Relaxed structures: I41md TaAs(101) on F-43m AlSb(110)

5 cells of TaAs(101) on 4 of AlSb(110), with [15-1] along [1-1-1]; the film is strained by +1.5% and +1.4% in the plane and −0.8% along its normal. The learned potential PET-MAD placed the film on the substrate, for up to three pairs of terminations. DFT then relaxed up to 6 Å on each side of the interface, with the rest of the substrate held and the rest of the film rigid, and the same atoms of each slab alone.

The interface (44 Al, 40 As, 44 Sb and 40 Ta atoms), relaxed in r2SCAN+rVV10:
168
Lattice="8.7189 6.1652 0 -8.7189 6.1652 0 0 0 50.4" pbc="T T F"
Sb -2.184 1.735 7.267
Sb 2.175 1.735 7.267
Sb -2.184 7.9 7.267
Sb 2.175 7.9 7.267
Al -0.007 0.486 8.078
Al -4.366 6.652 8.078
Al -0.007 6.652 8.078
Al 4.353 6.652 8.078
Al -2.177 3.056 9.595
Al 2.182 3.056 9.595
Al -2.177 9.221 9.595
Al 2.182 9.221 9.595
Sb -4.357 4.606 9.734
Sb 0.002 4.606 9.734
Sb 4.361 4.606 9.734
Sb 0.002 10.772 9.734
Sb -2.178 1.57 11.848
Sb 2.181 1.571 11.848
Sb -2.178 7.736 11.848
Sb 2.181 7.736 11.848
Al -0.001 0.02 11.893
Al -4.36 6.186 11.893
Al -0.001 6.186 11.893
Al 4.359 6.186 11.893
Al -2.18 3.083 14.05
Al 2.18 3.083 14.05
Sb -4.359 4.624 14.05
Sb 0 4.624 14.05
Sb 4.359 4.624 14.05
Al -2.18 9.248 14.05
Al 2.18 9.248 14.05
Sb 0 10.789 14.05
Al 0 0 16.23
Sb -2.18 1.541 16.23
Sb 2.18 1.541 16.23
Al -4.359 6.165 16.23
Al 0 6.165 16.23
Al 4.359 6.165 16.23
Sb -2.18 7.706 16.23
Sb 2.18 7.707 16.23
Al -2.18 3.083 18.41
Al 2.18 3.083 18.41
Sb -4.359 4.624 18.41
Sb 0 4.624 18.41
Sb 4.359 4.624 18.41
Al -2.18 9.248 18.41
Al 2.18 9.248 18.41
Sb 0 10.789 18.41
Al 0 0 20.59
Sb -2.18 1.541 20.59
Sb 2.18 1.541 20.59
Al -4.359 6.165 20.59
Al 0 6.165 20.59
Al 4.359 6.165 20.59
Sb -2.18 7.706 20.59
Sb 2.18 7.707 20.59
Al -2.18 3.083 22.769
Al 2.18 3.083 22.769
Sb -4.359 4.624 22.769
Sb 0 4.624 22.769
Sb 4.359 4.624 22.769
Al -2.18 9.248 22.769
Al 2.18 9.248 22.769
Sb 0 10.789 22.769
Al -0.001 0.051 24.894
Al -4.417 6.236 24.868
Al -0.001 6.161 24.919
Al 4.414 6.237 24.867
Sb -2.191 7.669 24.935
Sb 2.189 7.67 24.935
Sb -2.132 1.638 25.063
Sb 2.13 1.638 25.063
Sb -4.374 4.534 26.881
Sb 4.369 4.533 26.878
Sb -0.001 10.569 26.855
Al -2.236 9.134 27.168
Al 2.234 9.132 27.17
Al -2.065 3.236 27.304
Al 2.06 3.236 27.305
Sb -0.003 4.98 27.285
Al -4.678 6.019 28.965
Al 4.673 6.012 28.966
Al -0.007 11.761 29.112
Al -0.007 6.805 29.396
Sb -2.916 8.006 29.546
Sb 2.91 8.004 29.55
Sb -1.864 1.862 29.639
Sb 1.852 1.861 29.639
As -0.008 4.647 30.808
As -3.571 4.676 30.796
As 3.556 4.675 30.795
As -1.708 10.893 30.765
As 1.691 10.89 30.765
Ta -0.007 0.574 31.411
Ta -5.228 6.599 31.478
Ta 5.21 6.603 31.476
Ta 1.702 6.45 31.563
Ta -1.718 6.451 31.564
Ta -3.447 9.405 32.145
Ta 3.431 9.406 32.146
Ta -1.781 3.289 32.151
Ta 1.766 3.289 32.151
Ta -0.009 9.475 32.205
As -6.992 7.087 33.299
As -3.495 7.077 33.314
As -0.008 7.085 33.336
As 3.479 7.077 33.314
As 6.975 7.087 33.298
As -0.008 3.745 34.069
As -3.52 3.751 34.067
As 3.504 3.75 34.066
As -1.75 9.921 34.083
As 1.733 9.921 34.083
Ta -5.246 5.644 34.641
Ta 5.23 5.644 34.64
Ta -0.008 11.808 34.639
Ta -1.752 5.631 34.652
Ta 1.736 5.631 34.652
Ta -1.761 2.353 35.457
Ta 1.746 2.353 35.457
Ta -3.493 8.512 35.468
Ta -0.008 8.514 35.482
Ta 3.478 8.512 35.468
As -6.984 6.12 36.544
As -3.497 6.12 36.544
As -0.009 6.12 36.544
As 3.478 6.12 36.544
As 6.966 6.12 36.544
As -3.495 2.785 37.385
As -0.007 2.785 37.385
As 3.48 2.785 37.385
As -1.751 8.951 37.385
As 1.737 8.951 37.385
Ta -5.238 4.682 37.873
Ta -1.75 4.682 37.873
Ta 1.737 4.682 37.873
Ta 5.225 4.682 37.873
Ta -0.007 10.847 37.873
Ta -1.75 1.377 38.753
Ta 1.737 1.377 38.753
Ta -3.494 7.542 38.753
Ta -0.006 7.542 38.753
Ta 3.481 7.542 38.753
As -6.984 5.118 39.739
As -3.496 5.118 39.739
As -0.009 5.118 39.739
As 3.479 5.118 39.739
As 6.966 5.118 39.739
As -0.006 1.82 40.738
As -5.237 7.986 40.738
As -1.749 7.986 40.738
As 1.738 7.986 40.738
As 5.226 7.986 40.738
Ta -5.238 3.801 41.227
Ta -1.751 3.801 41.227
Ta 1.737 3.801 41.227
Ta 5.224 3.801 41.227
Ta -0.007 9.966 41.227
Ta -6.979 6.346 41.871
Ta -3.491 6.346 41.871
Ta -0.004 6.346 41.871
Ta 3.484 6.346 41.871
Ta 6.971 6.346 41.871
As -3.505 4.236 43.168
As -0.017 4.236 43.168
As 3.47 4.236 43.168
As -1.761 10.402 43.168
As 1.726 10.402 43.168

The strained slab of I41md TaAs(101) alone (40 As and 40 Ta atoms), relaxed in r2SCAN+rVV10:
80
Lattice="8.7189 6.1652 0 -8.7189 6.1652 0 0 0 25.6" pbc="T T F"
As -3.498 4.615 6.569
As -0.01 4.616 6.569
As 3.477 4.615 6.569
As -1.754 10.781 6.569
As 1.734 10.781 6.569
Ta -0.01 0.148 7.456
Ta -5.241 6.313 7.456
Ta -1.754 6.313 7.456
Ta 1.734 6.313 7.456
Ta 5.221 6.314 7.456
Ta -1.754 3.396 8.114
Ta 1.734 3.396 8.114
Ta -3.498 9.561 8.114
Ta -0.01 9.561 8.114
Ta 3.477 9.561 8.114
As -6.985 7.137 9.128
As -3.498 7.137 9.129
As -0.01 7.137 9.128
As 3.477 7.137 9.129
As 6.965 7.137 9.128
As -3.498 3.771 10.007
As -0.01 3.771 10.007
As 3.477 3.771 10.007
As -1.754 9.936 10.007
As 1.734 9.936 10.007
Ta -5.242 5.676 10.482
Ta -1.754 5.676 10.482
Ta 1.733 5.676 10.482
Ta 5.221 5.676 10.482
Ta -0.01 11.841 10.482
Ta -1.754 2.333 11.341
Ta 1.734 2.333 11.341
Ta -3.497 8.498 11.341
Ta -0.01 8.498 11.341
Ta 3.478 8.498 11.341
As -6.987 6.114 12.413
As -3.499 6.114 12.413
As -0.012 6.114 12.413
As 3.476 6.114 12.413
As 6.964 6.114 12.413
As -3.497 2.78 13.254
As -0.01 2.78 13.254
As 3.478 2.78 13.254
As -1.753 8.945 13.254
As 1.734 8.945 13.254
Ta -5.24 4.676 13.741
Ta -1.753 4.676 13.741
Ta 1.735 4.676 13.741
Ta 5.222 4.676 13.741
Ta -0.009 10.841 13.741
Ta -1.752 1.371 14.622
Ta 1.735 1.371 14.622
Ta -3.496 7.536 14.622
Ta -0.009 7.536 14.622
Ta 3.479 7.536 14.622
As -6.986 5.112 15.608
As -3.498 5.112 15.608
As -0.011 5.112 15.608
As 3.477 5.112 15.608
As 6.964 5.112 15.608
As -0.008 1.815 16.606
As -5.239 7.98 16.606
As -1.751 7.98 16.606
As 1.736 7.98 16.606
As 5.224 7.98 16.606
Ta -5.241 3.795 17.095
Ta -1.753 3.795 17.095
Ta 1.734 3.795 17.095
Ta 5.222 3.796 17.095
Ta -0.009 9.961 17.095
Ta -6.981 6.341 17.739
Ta -3.493 6.341 17.739
Ta -0.006 6.341 17.739
Ta 3.482 6.341 17.739
Ta 6.969 6.341 17.739
As -3.507 4.231 19.036
As -0.02 4.231 19.036
As 3.468 4.231 19.036
As -1.763 10.396 19.036
As 1.724 10.396 19.036

The interface (44 Al, 40 As, 44 Sb and 40 Ta atoms), relaxed in r2SCAN+rVV10:
168
Lattice="8.7189 6.1652 0 -8.7189 6.1652 0 0 0 50.4" pbc="T T F"
Sb -2.184 1.735 7.416
Sb 2.175 1.735 7.416
Sb -2.184 7.9 7.416
Sb 2.175 7.9 7.416
Al -0.007 0.486 8.226
Al -4.366 6.652 8.226
Al -0.007 6.652 8.226
Al 4.353 6.652 8.226
Al -2.177 3.056 9.743
Al 2.182 3.056 9.743
Al -2.177 9.221 9.743
Al 2.182 9.221 9.743
Sb -4.357 4.606 9.882
Sb 0.002 4.606 9.882
Sb 4.361 4.606 9.882
Sb 0.002 10.772 9.882
Al -0.001 0.02 12.041
Sb -2.178 1.57 11.996
Sb 2.181 1.571 11.996
Al -4.36 6.186 12.041
Al -0.001 6.186 12.041
Al 4.359 6.186 12.041
Sb -2.178 7.736 11.996
Sb 2.181 7.736 11.996
Al -2.18 3.083 14.199
Al 2.18 3.083 14.199
Sb -4.359 4.624 14.199
Sb 0 4.624 14.199
Sb 4.359 4.624 14.199
Al -2.18 9.248 14.199
Al 2.18 9.248 14.199
Sb 0 10.789 14.199
Al 0 0 16.378
Sb -2.18 1.541 16.378
Sb 2.18 1.541 16.378
Al -4.359 6.165 16.378
Al 0 6.165 16.378
Al 4.359 6.165 16.378
Sb -2.18 7.706 16.378
Sb 2.18 7.707 16.378
Al -2.18 3.083 18.558
Al 2.18 3.083 18.558
Sb -4.359 4.624 18.558
Sb 0 4.624 18.558
Sb 4.359 4.624 18.558
Al -2.18 9.248 18.558
Al 2.18 9.248 18.558
Sb 0 10.789 18.558
Al 0 0 20.738
Sb -2.18 1.541 20.738
Sb 2.18 1.541 20.738
Al -4.359 6.165 20.738
Al 0 6.165 20.738
Al 4.359 6.165 20.738
Sb -2.18 7.706 20.738
Sb 2.18 7.707 20.738
Al -2.18 3.083 22.918
Al 2.18 3.083 22.918
Sb -4.359 4.624 22.918
Sb 0 4.624 22.918
Sb 4.359 4.624 22.918
Al -2.18 9.248 22.918
Al 2.18 9.248 22.918
Sb 0 10.789 22.918
Al -4.358 6.227 25.031
Al 0.014 0.025 25.05
Al 0 6.17 25.12
Al 4.4 6.201 25.064
Sb -2.179 7.721 25.101
Sb 2.199 7.671 25.054
Sb -2.135 1.588 25.154
Sb 2.171 1.596 25.162
Sb 0.011 10.612 27.047
Sb -4.286 4.593 27.097
Sb 4.333 4.708 27.247
Al 2.289 9.242 27.189
Al -2.018 3.229 27.311
Al 2.119 3.256 27.311
Al -2.285 9.277 27.284
Sb 0.039 4.881 27.453
Al 0.057 12.161 29.116
Al -4.403 6.092 29.229
Sb -2.025 1.44 29.316
Sb -6.574 7.6 29.284
Al 4.424 6.224 29.429
Sb -2.24 7.644 29.418
Sb 2.293 7.905 29.493
Al 0.118 6.231 29.907
As -4.971 4.785 31.188
As -1.514 4.777 31.238
As 1.878 4.796 31.217
As 5.324 4.759 31.178
As 0.164 10.937 31.176
As -1.58 1.503 31.988
As 1.929 1.499 31.976
As -3.283 7.661 32.037
As 0.144 7.59 32.063
As 3.672 7.642 32.114
Ta -1.563 9.543 32.515
Ta 1.934 9.513 32.45
Ta -3.298 3.411 32.601
Ta 0.18 3.39 32.648
Ta 3.642 3.409 32.609
Ta -8.546 6.218 33.305
Ta -5.036 6.228 33.324
Ta 5.391 6.206 33.334
Ta -1.576 6.205 33.43
Ta 1.911 6.207 33.417
As -5.081 3.868 34.446
As 0.189 10.023 34.423
As -1.571 3.853 34.505
As 1.917 3.858 34.506
As 5.416 3.864 34.466
As -6.8 6.697 35.25
As -3.319 6.71 35.29
As 0.174 6.712 35.304
As 3.66 6.701 35.291
As 7.149 6.694 35.255
Ta -3.322 2.425 35.804
Ta 0.173 2.414 35.81
Ta -5.054 8.594 35.803
Ta -1.563 8.602 35.801
Ta 1.913 8.597 35.804
Ta -5.058 5.293 36.644
Ta -1.57 5.293 36.644
Ta 1.917 5.293 36.644
Ta 5.405 5.293 36.644
Ta 0.173 11.459 36.644
As -1.573 2.885 37.716
As 1.915 2.885 37.716
As -3.317 9.05 37.716
As 0.171 9.05 37.716
As 3.658 9.05 37.716
As -6.802 5.637 38.568
As -3.314 5.637 38.568
As 0.173 5.637 38.568
As 3.661 5.637 38.568
As 7.148 5.637 38.568
Ta 0.174 1.398 38.987
Ta -5.058 7.564 38.987
Ta -1.57 7.564 38.987
Ta 1.917 7.564 38.987
Ta 5.405 7.564 38.987
Ta -5.058 4.279 39.986
Ta -1.571 4.279 39.986
Ta 1.917 4.279 39.986
Ta 5.404 4.279 39.986
Ta 0.173 10.444 39.986
As -1.57 1.811 40.793
As 1.917 1.811 40.793
As -3.314 7.976 40.793
As 0.173 7.976 40.793
As 3.661 7.976 40.793
As -3.316 4.705 42.048
As 0.172 4.705 42.048
As 3.659 4.705 42.048
As -1.572 10.87 42.048
As 1.916 10.87 42.048
Ta 0.173 0.65 42.304
Ta -5.058 6.815 42.304
Ta -1.571 6.815 42.304
Ta 1.917 6.815 42.304
Ta 5.404 6.815 42.304
Ta -1.575 2.832 42.977
Ta 1.913 2.832 42.977
Ta -3.318 8.997 42.977
Ta 0.169 8.998 42.977
Ta 3.657 8.998 42.977

The strained slab of I41md TaAs(101) alone (40 As and 40 Ta atoms), relaxed in r2SCAN+rVV10:
80
Lattice="8.7189 6.1652 0 -8.7189 6.1652 0 0 0 25.6" pbc="T T F"
As -5.03 4.902 6.933
As -1.542 4.902 6.933
As 1.945 4.902 6.933
As 5.433 4.902 6.933
As 0.202 11.068 6.933
As -1.542 1.568 7.675
As 1.946 1.568 7.674
As -3.285 7.733 7.674
As 0.202 7.733 7.674
As 3.69 7.733 7.674
Ta -3.285 3.446 8.288
Ta 0.202 3.446 8.288
Ta 3.69 3.446 8.288
Ta -1.542 9.611 8.288
Ta 1.946 9.611 8.288
Ta 0.202 0.152 9.016
Ta -5.029 6.317 9.016
Ta -1.542 6.317 9.016
Ta 1.946 6.317 9.016
Ta 5.433 6.317 9.016
As -5.029 3.935 10.183
As -1.542 3.935 10.183
As 1.946 3.936 10.183
As 5.433 3.935 10.183
As 0.202 10.101 10.183
As -6.773 6.759 10.993
As -3.285 6.759 10.993
As 0.202 6.759 10.993
As 3.69 6.759 10.994
As 7.177 6.759 10.993
Ta -3.286 2.487 11.537
Ta 0.202 2.487 11.537
Ta -5.029 8.652 11.537
Ta -1.542 8.652 11.537
Ta 1.946 8.653 11.537
Ta -5.028 5.354 12.374
Ta -1.541 5.354 12.374
Ta 1.947 5.354 12.374
Ta 5.434 5.354 12.374
Ta 0.203 11.52 12.374
As -1.543 2.946 13.447
As 1.944 2.946 13.447
As -3.287 9.111 13.447
As 0.2 9.111 13.447
As 3.688 9.111 13.447
As -6.772 5.698 14.298
As -3.285 5.698 14.298
As 0.203 5.698 14.298
As 3.69 5.698 14.298
As 7.178 5.698 14.298
Ta 0.203 1.459 14.717
Ta -5.028 7.625 14.717
Ta -1.541 7.625 14.717
Ta 1.947 7.625 14.717
Ta 5.434 7.625 14.717
Ta -5.029 4.34 15.717
Ta -1.541 4.34 15.717
Ta 1.946 4.34 15.717
Ta 5.434 4.34 15.717
Ta 0.203 10.505 15.717
As -1.541 1.872 16.523
As 1.947 1.872 16.523
As -3.285 8.037 16.523
As 0.203 8.037 16.523
As 3.69 8.037 16.523
As -3.286 4.766 17.778
As 0.202 4.766 17.778
As 3.689 4.766 17.778
As -1.542 10.931 17.778
As 1.945 10.931 17.778
Ta 0.203 0.711 18.034
Ta -5.029 6.876 18.034
Ta -1.541 6.876 18.034
Ta 1.946 6.876 18.034
Ta 5.434 6.876 18.034
Ta -1.545 2.893 18.707
Ta 1.942 2.893 18.707
Ta -3.289 9.059 18.707
Ta 0.199 9.059 18.707
Ta 3.686 9.059 18.707
